Relaxed surfaces of Ni12Cu2Ge2Al13 (P4/m)

Miller indices refer to the conventional cell with roughly a = 6.4 Å, c = 8.6 Å. A slab's termination, or an adsorbate's site, needn't be the most stable one. Unless it was free, the lattice is the bulk crystal's, which may come from another functional.

A (213) slab (78 Al, 12 Cu, 12 Ge and 72 Ni atoms), relaxed in r2SCAN:
174
Lattice="12.5103 0 0 3.3038 13.9907 0 0 0 24.4396" pbc="T T F"
Ge 11.492 13.579 6.887
Ge 0.984 4.159 6.966
Al 7.013 11.594 7.022
Al 15.47 12.583 7.04
Al 4.311 0.547 7.051
Al 12.781 1.374 7.137
Al 4.887 3.232 7.109
Cu 7.195 4.222 7.103
Al 9.551 5.127 7.133
Al 5.49 6.103 7.099
Al 14.136 6.98 7.089
Al 10.202 7.834 7.062
Al 6.22 8.856 7.051
Al 14.824 9.906 7.085
Al 8.941 2.386 7.164
Ni 11.224 3.299 7.215
Ni 3.229 5.063 7.231
Ni 11.862 5.942 7.234
Al 10.852 10.741 7.174
Ni 4.66 10.798 7.247
Cu 5.311 13.498 7.153
Ni 10.494 0.427 7.283
Ni 6.625 1.411 7.279
Ni 2.574 2.33 7.26
Ni 7.836 6.908 7.309
Ni 3.846 7.984 7.263
Ni 8.644 9.752 7.271
Ni 13.125 11.813 7.301
Ni 9.253 12.685 7.283
Al 12.164 7.466 9.025
Al 10.832 1.913 9.145
Al 3.606 6.472 9.132
Ge 8.136 8.393 9.1
Al 4.323 9.398 9.146
Al 12.773 10.24 9.068
Cu 7.225 13.073 9.128
Al 6.253 0.027 9.249
Ni 8.563 0.883 9.162
Al 2.25 0.971 9.199
Ni 4.602 1.851 9.24
Al 6.957 2.794 9.166
Ni 13.121 2.832 9.197
Al 2.917 3.725 9.176
Ni 5.269 4.638 9.227
Al 11.432 4.665 9.179
Al 7.554 5.534 9.216
Ni 13.769 5.575 9.159
Ni 5.886 7.471 9.215
Cu 1.999 8.429 9.207
Ni 10.462 9.237 9.211
Ni 6.635 10.286 9.193
Al 8.949 11.241 9.188
Ni 15.113 11.219 9.225
Al 4.903 12.108 9.21
Ni 11.241 12.241 9.154
Ge 13.521 13.08 9.237
Ni 15.77 13.961 9.214
Ni 9.81 6.591 9.264
Al 8.861 2.336 11.128
Ni 12.479 8.865 11.094
Al 10.827 10.789 11.14
Al 4.273 0.413 11.249
Ni 10.475 0.483 11.183
Al 0.328 1.342 11.187
Ge 4.841 3.285 11.159
Cu 11.211 3.254 11.243
Ni 7.156 4.129 11.239
Al 1.006 4.251 11.182
Ni 3.293 5.144 11.217
Al 9.47 5.093 11.169
Al 5.624 6.11 11.238
Ni 11.787 6.076 11.152
Al 14.096 6.965 11.213
Ni 7.933 7.077 11.175
Cu 3.913 7.949 11.174
Ge 10.241 7.932 11.248
Ni 8.571 9.736 11.153
Al 6.973 11.643 11.202
Ni 13.112 11.689 11.171
Ni 5.28 13.501 11.235
Al 11.431 13.556 11.218
Ni 6.508 1.48 11.266
Ni 2.616 2.337 11.25
Al 6.24 8.878 11.271
Al 14.775 9.859 11.264
Ni 4.606 10.72 11.259
Al 15.448 12.591 11.255
Ni 8.512 0.931 13.223
Ni 4.649 1.945 13.201
Cu 13.105 2.821 13.197
Ni 9.189 3.738 13.189
Ni 5.297 4.595 13.173
Al 7.533 5.662 13.19
Al 3.678 6.509 13.221
Ni 9.829 6.564 13.205
Al 12.172 7.474 13.185
Al 8.136 8.422 13.238
Ni 10.504 9.346 13.18
Al 12.844 10.206 13.176
Al 8.869 11.188 13.169
Ge 4.868 12.134 13.192
Al 13.524 13.1 13.227
Al 9.485 13.955 13.202
Ni 0.019 -0.001 13.288
Al 2.336 0.982 13.271
Al 10.8 1.824 13.258
Ge 6.964 2.79 13.281
Al 2.944 3.738 13.312
Al 11.478 4.733 13.253
Ni 1.33 5.592 13.256
Ni 1.998 8.377 13.269
Al 4.283 9.276 13.3
Ni 6.538 10.329 13.287
Ni 15.14 11.2 13.346
Cu 11.197 12.116 13.266
Ni 7.177 12.989 13.265
Al 4.252 0.541 15.224
Ni 6.537 1.436 15.213
Ni 11.194 3.243 15.242
Ni 7.203 4.224 15.2
Al 9.556 5.104 15.241
Al 5.553 6.048 15.191
Ni 11.849 6.104 15.225
Ge 14.098 6.986 15.202
Al 10.206 7.958 15.229
Ni 12.506 8.847 15.215
Ni 8.475 9.78 15.246
Ni 4.647 10.829 15.228
Cu 13.11 11.637 15.233
Ni 9.223 12.594 15.224
Ni 5.299 13.474 15.175
Ni 10.546 0.499 15.28
Al 0.374 1.41 15.26
Al 8.889 2.349 15.264
Al 4.849 3.281 15.274
Al 13.483 4.162 15.295
Ni 3.242 5.191 15.278
Cu 7.884 6.992 15.311
Ni 3.868 7.825 15.285
Al 6.16 8.825 15.252
Al 10.786 10.667 15.294
Ge 6.973 11.672 15.34
Al 11.504 13.593 15.307
Al 2.337 9.825 15.371
Al 15.456 12.6 15.415
Ni 1.984 8.253 17.138
Ni 7.274 13.157 17.131
Ni 12.453 0.133 17.206
Ni 8.577 1.011 17.208
Ni 13.092 2.775 17.225
Ni 9.231 3.745 17.179
Ni 5.181 4.663 17.16
Ni 13.821 5.647 17.156
Ni 5.856 7.381 17.157
Ni 10.45 9.267 17.193
Ni 6.465 10.313 17.169
Ni 11.263 12.082 17.176
Al 2.255 0.948 17.307
Cu 4.611 1.853 17.336
Al 6.918 2.843 17.331
Al 2.865 3.689 17.276
Al 11.534 4.701 17.303
Cu 9.798 6.567 17.287
Al 4.257 9.325 17.265
Al 9.62 13.962 17.34
Al 7.495 5.527 17.388
Al 12.15 7.483 17.399
Al 8.097 8.472 17.417
Al 12.795 10.159 17.354
Al 8.889 11.209 17.388
Al 4.907 12.232 17.378
Al 13.484 13.086 17.351
Ge 10.821 1.916 17.474
Ge 3.618 6.486 17.553

A (130) slab (78 Al, 12 Cu, 12 Ge and 72 Ni atoms), relaxed in r2SCAN:
174
Lattice="8.5933 0 0 0 20.33 0 0 0 24.5155" pbc="T T F"
Al 4.297 18.362 6.997
Ge 1.524 2.022 7.069
Ge 7.07 2.022 7.069
Al 1.41 6.041 7.095
Al 7.184 6.041 7.095
Al 4.297 10.039 7.078
Al 1.453 10.093 7.07
Al 7.14 10.093 7.07
Cu 2.963 12.188 7.086
Cu 5.63 12.188 7.086
Al 1.443 14.297 7.126
Al 4.297 14.345 7.102
Al 7.15 14.297 7.126
Al 1.367 18.331 7.132
Al 7.226 18.331 7.132
Al 4.297 2.031 7.244
Al 4.297 6.019 7.153
Ni 0 16.247 7.236
Ni 0 0.125 7.287
Ni 0 3.964 7.279
Ni 2.784 4.028 7.321
Ni 5.809 4.028 7.321
Ni 2.883 8.053 7.307
Ni 5.71 8.053 7.307
Ni 2.872 16.341 7.317
Ni 5.721 16.341 7.317
Ni 2.829 0.015 7.354
Ni 5.764 0.015 7.354
Ni 0 8.105 7.356
Al 1.381 12.156 9.003
Al 7.212 12.156 9.003
Ni 0 2.028 9.206
Al 4.297 4.051 9.159
Ge 1.504 8.123 9.195
Al 4.297 8.104 9.231
Ge 7.089 8.123 9.195
Ni 0 10.107 9.186
Ni 2.841 10.16 9.207
Ni 5.753 10.16 9.207
Al 4.297 12.182 9.191
Ni 2.839 14.196 9.202
Ni 5.754 14.196 9.202
Al 4.297 16.195 9.238
Al 1.386 16.299 9.182
Al 7.207 16.299 9.182
Cu 2.934 18.316 9.204
Cu 5.66 18.316 9.204
Al 4.297 0.096 9.268
Ni 2.791 2.047 9.31
Ni 5.802 2.047 9.31
Al 1.367 4.081 9.264
Al 7.226 4.081 9.264
Ni 2.83 6.067 9.267
Ni 5.763 6.067 9.267
Ni 0 6.176 9.257
Ni 0 14.213 9.27
Al 1.377 20.317 9.267
Al 7.217 20.317 9.267
Ni 0 8.142 11.143
Ni 2.805 8.135 11.24
Ni 5.788 8.135 11.24
Al 1.383 10.202 11.232
Al 4.297 10.166 11.157
Al 7.21 10.202 11.232
Ni 2.814 12.195 11.156
Ni 5.779 12.195 11.156
Ni 0 12.271 11.153
Ge 1.504 14.225 11.198
Al 4.297 14.228 11.219
Ge 7.089 14.225 11.198
Ni 0 16.182 11.242
Al 1.38 18.262 11.198
Al 7.213 18.262 11.198
Al 4.297 1.959 11.311
Al 1.375 2.071 11.28
Al 7.219 2.071 11.28
Cu 2.916 4.065 11.268
Cu 5.678 4.065 11.268
Al 1.376 6.053 11.292
Al 7.217 6.053 11.292
Al 4.297 6.166 11.265
Ni 2.815 16.273 11.252
Ni 5.778 16.273 11.252
Al 4.297 18.303 11.311
Ni 2.8 20.316 11.28
Ni 5.793 20.316 11.28
Ni 0 20.318 11.362
Al 1.376 8.178 13.224
Al 7.217 8.178 13.224
Cu 2.916 10.166 13.248
Cu 5.678 10.166 13.248
Al 1.375 12.16 13.235
Al 7.219 12.16 13.235
Al 4.297 12.272 13.205
Ni 0 14.243 13.154
Ni 2.8 14.245 13.235
Ni 5.793 14.245 13.235
Al 4.297 16.258 13.205
Ge 1.504 0.006 13.317
Al 4.297 0.003 13.296
Ge 7.089 0.006 13.317
Al 1.383 4.029 13.283
Al 7.21 4.029 13.283
Ni 2.805 6.096 13.275
Ni 5.788 6.096 13.275
Al 4.297 8.065 13.251
Al 1.38 16.299 13.317
Al 7.213 16.299 13.317
Ni 2.815 18.288 13.263
Ni 5.778 18.288 13.263
Ni 0 18.379 13.273
Ni 0 1.96 13.362
Ni 2.814 2.036 13.36
Ni 5.779 2.036 13.36
Al 4.297 4.065 13.359
Ni 0 6.089 13.373
Ni 0 0.018 15.245
Ni 2.83 8.164 15.249
Ni 5.763 8.164 15.249
Ni 2.791 12.184 15.205
Ni 5.802 12.184 15.205
Al 4.297 14.135 15.248
Al 1.377 14.244 15.249
Al 7.217 14.244 15.249
Ni 2.839 0.035 15.313
Ni 5.754 0.035 15.313
Al 4.297 2.049 15.325
Ni 0 4.124 15.33
Ni 2.841 4.071 15.309
Ni 5.753 4.071 15.309
Ge 1.504 6.108 15.321
Al 4.297 6.127 15.285
Ge 7.089 6.108 15.321
Ni 0 8.055 15.259
Al 1.367 10.15 15.252
Al 7.226 10.15 15.252
Ni 0 12.203 15.309
Cu 2.934 16.245 15.311
Cu 5.66 16.245 15.311
Al 1.386 18.262 15.333
Al 7.207 18.262 15.333
Al 4.297 18.366 15.277
Al 4.297 10.18 15.356
Al 1.381 2.075 15.512
Al 7.212 2.075 15.512
Ni 0 6.126 17.159
Ni 2.883 6.178 17.208
Ni 5.71 6.178 17.208
Ni 2.784 10.203 17.194
Ni 5.809 10.203 17.194
Ni 0 10.267 17.236
Ni 0 14.106 17.228
Ni 2.829 14.216 17.161
Ni 5.764 14.216 17.161
Ni 2.872 18.22 17.199
Ni 5.721 18.22 17.199
Al 4.297 12.2 17.272
Ni 0 18.314 17.279
Cu 2.963 2.043 17.429
Cu 5.63 2.043 17.429
Al 1.453 4.138 17.445
Al 7.14 4.138 17.445
Al 4.297 4.192 17.437
Al 1.41 8.19 17.42
Al 4.297 8.212 17.363
Al 7.184 8.19 17.42
Ge 1.524 12.209 17.446
Ge 7.07 12.209 17.446
Al 1.367 16.23 17.383
Al 7.226 16.23 17.383
Al 4.297 20.216 17.414
Al 1.443 20.264 17.39
Al 7.15 20.264 17.39
Al 4.297 16.199 17.519

A (120) slab (52 Al, 8 Cu, 8 Ge and 48 Ni atoms), relaxed in r2SCAN with the first 45 atoms held:
116
Lattice="8.5933 0 0 0 14.3755 0 0 0 25.333" pbc="T T F"
Al 1.379 3.207 10.536
Al 7.215 3.207 10.536
Ni 2.821 5.175 10.818
Ni 5.772 5.175 10.818
Ni 0 5.274 10.842
Ge 1.516 7.188 11.075
Al 4.297 7.188 11.075
Ge 7.077 7.188 11.075
Ni 0 9.102 11.309
Ni 2.821 9.2 11.333
Ni 5.772 9.2 11.333
Al 1.379 11.169 11.615
Al 7.215 11.169 11.615
Al 4.297 11.193 11.725
Ni 2.821 13.195 11.938
Ni 5.772 13.195 11.938
Ni 0 13.171 12.036
Al 4.297 0.788 12.205
Al 1.379 0.898 12.181
Al 7.215 0.898 12.181
Cu 2.917 2.875 12.513
Cu 5.676 2.875 12.513
Al 1.379 4.852 12.845
Al 7.215 4.852 12.845
Al 4.297 4.962 12.82
Ni 0 6.954 12.989
Ni 2.821 6.93 13.088
Ni 5.772 6.93 13.088
Al 4.297 8.933 13.301
Al 1.379 8.957 13.411
Al 7.215 8.957 13.411
Ni 2.821 10.925 13.693
Ni 5.772 10.925 13.693
Ni 0 11.024 13.717
Ge 1.516 12.938 13.95
Al 4.297 12.938 13.95
Ge 7.077 12.938 13.95
Ni 0 0.476 14.184
Ni 2.821 0.575 14.208
Ni 5.772 0.575 14.208
Al 1.379 2.543 14.49
Al 7.215 2.543 14.49
Al 4.297 2.568 14.6
Ni 2.821 4.57 14.813
Ni 5.772 4.57 14.813
Al 1.423 7.983 7.121
Al 4.297 7.987 7.134
Al 7.171 7.983 7.121
Ni 0 9.869 7.404
Ni 2.872 9.897 7.488
Ni 5.721 9.897 7.488
Al 4.297 11.932 7.461
Al 1.376 11.887 7.575
Al 7.218 11.887 7.575
Ge 1.525 1.46 8.037
Ge 7.068 1.46 8.037
Ni 0 13.936 8.016
Ni 2.81 13.819 8.068
Ni 5.783 13.819 8.068
Al 4.297 1.436 8.226
Ni 0 3.325 8.549
Ni 2.797 3.383 8.601
Ni 5.797 3.383 8.601
Al 1.407 5.364 8.648
Al 7.186 5.364 8.648
Al 4.297 5.358 8.713
Ni 2.84 7.366 9
Ni 5.754 7.366 9
Ni 0 7.382 9.097
Al 1.383 9.542 9.344
Al 7.21 9.542 9.344
Al 4.297 9.425 9.391
Cu 2.932 11.532 9.64
Cu 5.662 11.532 9.64
Al 1.37 13.496 9.965
Al 7.223 13.496 9.965
Al 4.297 13.61 9.953
Ni 0 1.18 10.143
Ni 2.785 1.168 10.248
Ni 5.808 1.168 10.248
Al 4.297 3.17 10.437
Ni 0 4.575 14.886
Al 4.297 6.524 15.076
Al 1.375 6.624 15.068
Al 7.218 6.624 15.068
Cu 2.928 8.598 15.388
Cu 5.665 8.598 15.388
Al 1.38 10.593 15.7
Al 7.213 10.593 15.7
Al 4.297 10.695 15.669
Ni 0 12.693 15.856
Ni 2.852 12.662 15.909
Ni 5.741 12.662 15.909
Al 4.297 0.369 16.167
Al 1.367 0.357 16.386
Al 7.226 0.357 16.386
Ni 2.795 2.329 16.489
Ni 5.798 2.329 16.489
Ni 0 2.443 16.476
Al 4.297 4.319 16.826
Ge 1.528 4.306 16.983
Ge 7.065 4.306 16.983
Ni 0 6.217 17.017
Ni 2.822 6.329 16.971
Ni 5.771 6.329 16.971
Al 1.368 8.282 17.458
Al 7.226 8.282 17.458
Ni 2.86 10.269 17.534
Ni 5.733 10.269 17.534
Al 4.297 8.237 17.57
Ni 0 10.355 17.635
Al 1.442 12.277 17.948
Al 7.152 12.277 17.948
Al 4.297 12.177 18.043
Cu 3.025 14.28 18.155
Cu 5.569 14.28 18.155

A (112) slab (52 Al, 8 Cu, 8 Ge and 48 Ni atoms), relaxed in r2SCAN with the first 44 atoms held:
116
Lattice="9.0918 0 0 0 12.5103 0 0 0 26.4471" pbc="T T F"
Ni 8.211 5.865 10.987
Al 8.152 12.145 11.097
Cu 0 9.802 11.195
Ge 0 3.641 11.295
Ni 0.827 1.333 11.389
Al 0.952 7.486 11.486
Ni 1.828 5.177 11.638
Al 1.771 11.542 11.668
Al 2.775 2.863 11.84
Ni 2.718 9.228 11.87
Al 3.594 6.919 12.022
Ni 3.719 0.561 12.119
Ge 4.546 10.764 12.213
Cu 4.546 4.603 12.313
Al 5.486 2.259 12.411
Ni 5.427 8.539 12.52
Al 6.429 6.242 12.662
Ni 6.288 12.406 12.747
Ni 7.264 3.897 12.848
Al 7.321 10.175 12.959
Al 8.152 1.529 13.101
Ni 8.211 7.892 13.132
Al 0 5.55 13.315
Ni 0.881 3.209 13.499
Al 0.94 9.572 13.529
Al 1.771 0.925 13.672
Ni 1.828 7.204 13.783
Ni 2.804 11.205 13.883
Al 2.663 4.859 13.969
Ni 3.665 2.562 14.11
Al 3.606 8.841 14.22
Cu 4.546 6.498 14.318
Ge 4.546 0.337 14.417
Ni 5.373 10.54 14.512
Al 5.497 4.182 14.608
Ni 6.374 1.873 14.761
Al 6.316 8.238 14.79
Ni 7.264 5.924 14.992
Al 7.321 12.07 14.963
Al 8.14 3.615 15.145
Ni 8.265 9.768 15.241
Ge 0 7.46 15.336
Cu 0 1.299 15.435
Al 0.94 11.466 15.533
Al 0.137 12.074 7.156
Al 1.08 3.64 7.353
Al 1.891 7.545 7.488
Ni 1.028 9.804 7.51
Ni 1.912 1.262 7.727
Al 2.745 11.44 7.665
Ni 2.814 5.292 7.822
Al 3.647 2.97 7.883
Ge 4.616 6.904 7.931
Ni 3.681 9.158 8.014
Cu 4.54 0.626 8.083
Al 5.465 10.809 8.266
Ni 5.374 4.634 8.379
Al 6.3 2.369 8.484
Ni 6.265 8.496 8.644
Ni 7.195 0.018 8.742
Al 7.254 6.174 8.7
Ge 8.956 1.631 8.777
Al 8.086 10.216 8.756
Ni 8.217 3.911 9.002
Cu 9 7.95 9.073
Al 0.903 5.598 9.239
Ni 0.88 11.853 9.478
Al 1.896 9.529 9.607
Ni 1.701 3.199 9.694
Ni 2.763 7.161 9.793
Al 2.771 0.964 9.868
Al 3.611 4.82 9.995
Ni 3.676 11.196 10.047
Al 4.54 8.835 10.215
Al 5.491 0.373 10.403
Ni 5.409 6.514 10.399
Al 6.32 4.225 10.553
Ni 6.388 10.515 10.618
Ni 7.388 1.982 10.746
Al 7.217 8.159 10.836
Ni 0.864 5.218 15.621
Al 1.87 2.937 15.794
Ni 1.7 9.117 15.875
Ni 2.697 0.588 15.986
Al 2.755 6.872 16.074
Ni 3.677 4.587 16.234
Al 3.623 10.716 16.202
Al 4.538 2.265 16.42
Al 5.476 6.283 16.626
Ni 5.412 12.416 16.565
Al 6.323 10.14 16.739
Ni 6.327 3.935 16.827
Ni 7.387 7.903 16.928
Al 7.187 1.559 17.006
Ni 8.273 11.708 17.299
Al 8.183 5.499 17.381
Cu 0.101 3.14 17.563
Ni 0.852 7.219 17.627
Ni 1.956 11.063 17.776
Al 0.984 0.828 17.864
Al 1.816 4.932 17.922
Ni 2.793 2.595 17.99
Ge 0.131 9.545 17.975
Al 2.775 8.73 18.136
Ni 3.702 6.452 18.241
Al 3.624 0.285 18.345
Cu 4.54 10.471 18.539
Ni 5.395 1.936 18.609
Ge 4.462 4.182 18.695
Al 5.409 8.114 18.745
Ni 6.258 5.801 18.795
Ni 7.08 9.789 18.859
Al 6.37 12.157 18.915
Ni 8.032 1.359 19.067
Al 7.181 3.564 19.138
Al 7.984 7.45 19.248

A (213) slab (65 Al, 10 Cu, 10 Ge and 60 Ni atoms), relaxed in r2SCAN:
145
Lattice="12.5103 0 0 3.3038 13.9907 0 0 0 22.4104" pbc="T T F"
Ge 11.502 13.585 6.89
Ge 0.984 4.15 6.974
Al 6.222 8.85 7.039
Al 7.019 11.607 7.02
Al 15.481 12.599 7.027
Al 4.321 0.553 7.053
Al 12.793 1.387 7.138
Al 4.895 3.228 7.119
Cu 7.2 4.216 7.107
Al 9.551 5.119 7.132
Al 5.488 6.088 7.098
Al 14.133 6.947 7.085
Al 10.204 7.83 7.062
Al 14.835 9.913 7.067
Al 8.941 2.385 7.171
Ni 11.223 3.294 7.223
Ni 3.228 5.038 7.246
Ni 11.856 5.93 7.241
Al 10.861 10.746 7.166
Ni 4.668 10.808 7.223
Cu 5.321 13.525 7.158
Ni 10.502 0.446 7.288
Ni 6.632 1.413 7.287
Ni 2.587 2.33 7.275
Ni 7.834 6.896 7.299
Ni 3.843 7.97 7.251
Ni 8.649 9.76 7.262
Ni 13.134 11.822 7.295
Ni 9.267 12.691 7.287
Al 12.173 7.457 9.027
Al 3.605 6.456 9.129
Ge 8.142 8.387 9.083
Al 4.331 9.402 9.117
Al 12.782 10.238 9.057
Cu 7.239 13.087 9.128
Ni 8.569 0.886 9.183
Al 2.265 0.978 9.226
Al 10.831 1.922 9.161
Al 6.968 2.795 9.178
Ni 13.126 2.826 9.219
Al 2.921 3.712 9.208
Ni 5.268 4.627 9.238
Al 11.433 4.657 9.194
Al 7.559 5.526 9.215
Ni 13.768 5.548 9.171
Ni 5.888 7.461 9.207
Cu 2.006 8.42 9.169
Ni 10.474 9.236 9.205
Ni 6.643 10.285 9.177
Al 8.957 11.24 9.181
Ni 15.12 11.232 9.187
Al 4.917 12.119 9.194
Ni 11.248 12.24 9.165
Ge 13.53 13.09 9.231
Ni 15.787 13.981 9.199
Al 6.263 0.029 9.26
Ni 4.619 1.847 9.253
Ni 9.822 6.585 9.261
Cu 3.909 7.949 11.136
Ni 12.497 8.867 11.089
Ni 8.58 9.72 11.13
Al 10.835 10.783 11.138
Ni 10.486 0.487 11.189
Al 0.333 1.348 11.201
Al 8.862 2.336 11.159
Ge 4.843 3.275 11.175
Al 1.009 4.241 11.224
Ni 3.301 5.14 11.243
Al 9.48 5.088 11.175
Al 5.629 6.115 11.236
Ni 11.808 6.063 11.167
Al 14.101 6.962 11.186
Ni 7.951 7.065 11.158
Ge 10.266 7.928 11.235
Al 14.776 9.855 11.209
Ni 4.623 10.716 11.221
Al 6.98 11.641 11.177
Ni 13.12 11.689 11.154
Al 15.462 12.597 11.205
Al 11.433 13.552 11.233
Al 4.274 0.42 11.273
Ni 6.529 1.483 11.281
Ni 2.612 2.336 11.321
Cu 11.201 3.254 11.274
Ni 7.158 4.138 11.253
Al 6.247 8.866 11.251
Ni 5.293 13.504 11.256
Ni 5.287 4.618 13.149
Ni 8.466 0.918 13.233
Ni 4.635 1.966 13.206
Cu 13.103 2.783 13.241
Ni 9.222 3.742 13.204
Ni 1.342 5.655 13.239
Al 7.55 5.677 13.195
Al 3.677 6.546 13.216
Ni 9.841 6.576 13.172
Al 12.189 7.491 13.203
Ni 1.983 8.377 13.191
Al 8.141 8.408 13.232
Al 4.278 9.281 13.25
Ni 10.491 9.355 13.158
Al 12.845 10.225 13.184
Ni 6.54 10.317 13.227
Al 8.846 11.174 13.15
Ni 15.136 11.212 13.211
Ge 4.883 12.104 13.179
Ni 7.165 12.954 13.246
Al 13.496 13.075 13.217
Al 9.456 13.954 13.23
Ni 15.803 13.962 13.224
Al 10.778 1.801 13.294
Ge 6.967 2.816 13.327
Al 11.504 4.747 13.282
Cu 11.174 12.107 13.283
Al 2.327 0.965 13.354
Al 2.936 3.746 13.383
Ni 6.461 1.443 15.148
Ni 7.275 4.307 15.112
Ni 12.523 8.873 15.136
Ni 8.477 9.79 15.123
Ni 4.608 10.757 15.123
Ni 9.146 12.502 15.124
Ni 5.279 13.371 15.115
Ni 10.442 0.395 15.187
Al 4.248 0.457 15.245
Ni 11.266 3.233 15.16
Ni 3.253 5.273 15.169
Ni 11.882 6.165 15.165
Ni 3.886 7.909 15.187
Al 6.168 8.818 15.24
Al 12.785 1.289 15.344
Al 4.905 3.373 15.348
Al 13.487 4.256 15.325
Al 9.621 5.115 15.312
Al 5.558 6.084 15.278
Cu 7.909 6.987 15.303
Al 10.214 7.975 15.292
Al 2.317 9.816 15.273
Cu 13.092 11.669 15.252
Al 8.888 2.352 15.372
Ge 14.125 7.053 15.437
Al 10.788 10.65 15.358
Al 15.442 12.594 15.384
Al 11.394 13.587 15.39
Ge 6.911 11.609 15.521

A (213) slab with Cl added as an adsorbate (65 Al, 1 Cl, 10 Cu, 10 Ge and 60 Ni atoms), relaxed in r2SCAN with the first 87 atoms held:
146
Lattice="12.5103 0 0 3.3038 13.9907 0 0 0 22.4104" pbc="T T F"
Ge 11.502 13.585 5.64
Ge 0.984 4.15 5.724
Al 4.321 0.553 5.803
Al 5.488 6.088 5.848
Al 14.133 6.947 5.835
Al 10.204 7.83 5.812
Al 6.222 8.85 5.789
Al 14.835 9.913 5.817
Al 7.019 11.607 5.77
Al 15.481 12.599 5.777
Al 12.793 1.387 5.888
Al 8.941 2.385 5.921
Al 4.895 3.228 5.869
Cu 7.2 4.216 5.857
Al 9.551 5.119 5.882
Al 10.861 10.746 5.916
Cu 5.321 13.525 5.908
Ni 10.502 0.446 6.038
Ni 6.632 1.413 6.037
Ni 2.587 2.33 6.025
Ni 11.223 3.294 5.973
Ni 3.228 5.038 5.996
Ni 11.856 5.93 5.991
Ni 7.834 6.896 6.049
Ni 3.843 7.97 6.001
Ni 8.649 9.76 6.012
Ni 4.668 10.808 5.973
Ni 13.134 11.822 6.045
Ni 9.267 12.691 6.037
Al 12.173 7.457 7.777
Ge 8.142 8.387 7.833
Al 12.782 10.238 7.807
Ni 8.569 0.886 7.933
Al 10.831 1.922 7.911
Al 6.968 2.795 7.928
Al 11.433 4.657 7.944
Ni 13.768 5.548 7.921
Al 3.605 6.456 7.879
Cu 2.006 8.42 7.919
Al 4.331 9.402 7.867
Ni 6.643 10.285 7.927
Al 8.957 11.24 7.931
Ni 15.12 11.232 7.937
Al 4.917 12.119 7.944
Ni 11.248 12.24 7.915
Cu 7.239 13.087 7.878
Ni 15.787 13.981 7.949
Al 6.263 0.029 8.01
Al 2.265 0.978 7.976
Ni 4.619 1.847 8.003
Ni 13.126 2.826 7.969
Al 2.921 3.712 7.958
Ni 5.268 4.627 7.988
Al 7.559 5.526 7.965
Ni 9.822 6.585 8.011
Ni 5.888 7.461 7.957
Ni 10.474 9.236 7.955
Ge 13.53 13.09 7.981
Ni 12.497 8.867 9.839
Ni 10.486 0.487 9.939
Al 8.862 2.336 9.909
Ge 4.843 3.275 9.925
Al 9.48 5.088 9.925
Ni 11.808 6.063 9.917
Al 14.101 6.962 9.936
Ni 7.951 7.065 9.908
Cu 3.909 7.949 9.886
Ni 8.58 9.72 9.88
Al 10.835 10.783 9.888
Al 6.98 11.641 9.927
Ni 13.12 11.689 9.904
Al 4.274 0.42 10.023
Al 0.333 1.348 9.951
Ni 6.529 1.483 10.031
Cu 11.201 3.254 10.024
Ni 7.158 4.138 10.003
Al 1.009 4.241 9.974
Ni 3.301 5.14 9.993
Al 5.629 6.115 9.986
Ge 10.266 7.928 9.985
Al 6.247 8.866 10.001
Al 14.776 9.855 9.959
Ni 4.623 10.716 9.971
Al 15.462 12.597 9.955
Ni 5.293 13.504 10.006
Al 11.433 13.552 9.983
Ni 2.612 2.336 10.071
Ni 5.276 4.636 11.932
Al 7.558 5.686 11.937
Ni 9.849 6.59 11.925
Al 12.197 7.498 11.942
Ni 1.988 8.385 11.924
Ni 10.491 9.365 11.904
Al 12.848 10.231 11.926
Al 8.844 11.179 11.899
Ge 4.883 12.105 11.931
Ni 8.46 0.906 11.99
Al 10.772 1.785 12.027
Ni 4.63 1.958 11.967
Cu 13.114 2.802 12.034
Ni 9.218 3.74 11.96
Al 11.487 4.755 12.028
Al 3.666 6.547 11.988
Al 8.144 8.414 11.98
Al 4.286 9.283 12.005
Ni 6.542 10.319 11.969
Ni 15.141 11.213 11.958
Cu 11.171 12.103 12.023
Ni 7.159 12.958 11.987
Al 13.495 13.067 11.968
Al 9.451 13.939 11.964
Ni 15.798 13.954 11.966
Al 2.322 0.974 12.115
Ge 6.976 2.807 12.068
Al 2.942 3.751 12.095
Ni 1.346 5.613 12.058
Ni 10.431 0.391 13.936
Ni 6.475 1.39 13.89
Ni 11.208 3.197 13.886
Ni 7.312 4.321 13.855
Ni 3.371 5.226 13.944
Ni 11.887 6.186 13.903
Ni 12.517 8.906 13.873
Ni 8.479 9.801 13.874
Ni 4.611 10.767 13.88
Ni 9.144 12.506 13.883
Ni 5.27 13.373 13.866
Al 4.251 0.442 13.993
Al 5.042 3.34 14.037
Al 5.605 6.118 14.016
Cu 7.932 7.002 14.047
Ni 3.905 7.933 13.952
Al 10.223 7.99 14.038
Al 6.181 8.835 14.001
Al 2.32 9.823 14.021
Cu 13.091 11.662 14.006
Al 12.749 1.268 14.079
Al 8.872 2.338 14.122
Al 13.36 4.251 14.127
Al 9.637 5.125 14.066
Ge 14.137 7.1 14.109
Al 10.783 10.664 14.114
Al 15.437 12.591 14.132
Al 11.399 13.562 14.149
Ge 6.908 11.614 14.266
Cl 2.386 4.082 15.764
